Relaxed crystal structures

Ba6Ca7H26 (C2/m), relaxed in r2SCAN:
{"group": "C2/m", "cell": {"a": 19.026, "b": 6.567, "c": 12.833, "beta": 128.88}, "sites": [["Ba", "4i", 0.1678, 0, 0.4235], ["Ba", "4i", 0.1612, 0, 0.8892], ["Ba", "4i", 0.3547, 0, 0.8392], ["Ca", "2a", 0, 0, 0], ["Ca", "4h", 0, 0.2337, 0.5], ["Ca", "4i", 0.2785, 0, 0.2524], ["Ca", "4i", 0.4863, 0, 0.2372], ["H", "4i", 0.1084, 0, 0.6255], ["H", "4i", 0.1369, 0, 0.1828], ["H", "4i", 0.3357, 0, 0.1218], ["H", "4i", 0.3603, 0, 0.6415], ["H", "4i", 0.4273, 0, 0.3786], ["H", "8j", -0.0081, 0.2015, 0.6651], ["H", "8j", 0.0195, 0.2776, 0.9099], ["H", "8j", 0.2339, 0.2639, 0.626], ["H", "8j", 0.2761, 0.2465, 0.8965]]}

Ba6Ca7H26 (P-1), no spin, relaxed in r2SCAN:
{"group": "P-1", "cell": {"a": 9.816, "b": 6.635, "c": 13.041, "alpha": 95.29, "beta": 129.87, "gamma": 69.74}, "sites": [["Ba", "2i", 0.3367, 0.8277, 0.4434], ["Ba", "2i", 0.2966, 0.8403, 0.8973], ["Ba", "2i", 0.7084, 0.6158, 0.872], ["Ca", "1a", 0, 0, 0], ["Ca", "2i", -0.0756, 0.2648, 0.4516], ["Ca", "2i", 0.5999, 0.7729, 0.2838], ["Ca", "2i", 1.025, 0.5116, 0.2716], ["H", "2i", 0.2272, 0.983, 0.5865], ["H", "2i", 0.3013, 0.7814, 0.108], ["H", "2i", 0.6931, 0.5884, 0.0771], ["H", "2i", 0.6785, 0.5252, 0.6609], ["H", "2i", 0.8964, 0.578, 0.3758], ["H", "2i", 1.001, 0.1553, 0.6572], ["H", "2i", 0.9711, 0.798, 0.6739], ["H", "2i", 0.0317, 0.2132, 0.8917], ["H", "2i", -0.0096, 0.6905, 0.8991], ["H", "2i", 0.5731, -0.0217, 0.6683], ["H", "2i", 0.2827, 0.4579, 0.5225], ["H", "2i", 0.5072, 0.9819, 0.8833], ["H", "2i", 0.3752, 0.5834, 0.7598]]}

Ra6Ca7H26 (C2/m), relaxed in r2SCAN:
{"group": "C2/m", "cell": {"a": 20.329, "b": 6.576, "c": 13.097, "beta": 129.57}, "sites": [["Ra", "4i", 0.1583, 0, 0.417], ["Ra", "4i", 0.1626, 0, 0.8958], ["Ra", "4i", 0.3517, 0, 0.8475], ["Ca", "2a", 0, 0, 0], ["Ca", "4h", 0, 0.2372, 0.5], ["Ca", "4i", 0.2786, 0, 0.2796], ["Ca", "4i", 0.4928, 0, 0.2331], ["H", "4i", 0.1031, 0, 0.6069], ["H", "4i", 0.1363, 0, 0.1675], ["H", "4i", 0.35, 0, 0.0814], ["H", "4i", 0.3645, 0, 0.6456], ["H", "4i", 0.417, 0, 0.4005], ["H", "8j", -0.0016, 0.2144, 0.6677], ["H", "8j", 0.0131, 0.267, 0.9039], ["H", "8j", 0.2445, 0.2579, 0.6265], ["H", "8j", 0.2563, 0.264, 0.8701]]}

CaH2 (P42/mnm), no spin, relaxed in r2SCAN:
{"group": "P4_2/mnm", "cell": {"a": 5.077, "c": 3.648}, "sites": [["Ca", "2a", 0, 0, 0], ["H", "4f", 0.3118, 0.3118, 0]]}

Ca6Mg7H26 (C2/m), relaxed in r2SCAN:
{"group": "C2/m", "cell": {"a": 17.39, "b": 5.491, "c": 11.127, "beta": 127.36}, "sites": [["Ca", "4i", 0.1468, 0, 0.4119], ["Ca", "4i", 0.1655, 0, 0.9181], ["Ca", "4i", 0.3378, 0, 0.8349], ["Mg", "2a", 0, 0, 0], ["Mg", "4h", 0, 0.244, 0.5], ["Mg", "4i", 0.2786, 0, 0.2964], ["Mg", "4i", 0.4735, 0, 0.1997], ["H", "4i", 0.0943, 0, 0.5641], ["H", "4i", 0.1247, 0, 0.1913], ["H", "4i", 0.3348, 0, 0.0616], ["H", "4i", 0.3946, 0, 0.7016], ["H", "4i", 0.4123, 0, 0.4326], ["H", "8j", 0.0197, 0.2226, 0.6919], ["H", "8j", 0.0558, 0.2487, 0.9522], ["H", "8j", 0.2445, 0.252, 0.6101], ["H", "8j", 0.2451, 0.2632, 0.8488]]}

Sr6Ca7H26 (C2/m), relaxed in r2SCAN:
{"group": "C2/m", "cell": {"a": 20.497, "b": 6.102, "c": 11.9, "beta": 128.27}, "sites": [["Sr", "4i", 0.1638, 0, 0.4121], ["Sr", "4i", 0.1803, 0, 0.9425], ["Sr", "4i", 0.331, 0, 0.8427], ["Ca", "2a", 0, 0, 0], ["Ca", "4h", 0, 0.2347, 0.5], ["Ca", "4i", 0.3082, 0, 0.3413], ["Ca", "4i", 0.4861, 0, 0.2295], ["H", "4i", 0.063, 0, 0.6801], ["H", "4i", 0.1397, 0, 0.1832], ["H", "4i", 0.3398, 0, 0.065], ["H", "4i", 0.3987, 0, 0.7393], ["H", "4i", 0.4291, 0, 0.3529], ["H", "8j", -0.0821, 0.2801, 0.555], ["H", "8j", 0.0562, 0.235, 0.9322], ["H", "8j", 0.249, 0.2414, 0.6147], ["H", "8j", 0.2348, 0.2535, 0.8385]]}

Ra6Sr7H26 (C2/m), relaxed in r2SCAN:
{"group": "C2/m", "cell": {"a": 19.756, "b": 7.35, "c": 13.422, "beta": 131.06}, "sites": [["Ra", "4i", 0.1453, 0, 0.4216], ["Ra", "4i", 0.1658, 0, 0.8916], ["Ra", "4i", 0.3649, 0, 0.8864], ["Sr", "2a", 0, 0, 0], ["Sr", "4h", 0, 0.2314, 0.5], ["Sr", "4i", 0.2942, 0, 0.2797], ["Sr", "4i", 0.5222, 0, 0.2857], ["H", "4i", 0.1236, 0, 0.6335], ["H", "4i", 0.1483, 0, 0.2156], ["H", "4i", 0.3541, 0, 0.0916], ["H", "4i", 0.3237, 0, 0.6484], ["H", "4i", 0.446, 0, 0.3718], ["H", "8j", 0.0121, 0.1831, 0.6919], ["H", "8j", 0.0007, 0.284, 0.8953], ["H", "8j", 0.1353, 0.3141, 0.5208], ["H", "8j", 0.2715, 0.2691, 0.8872]]}
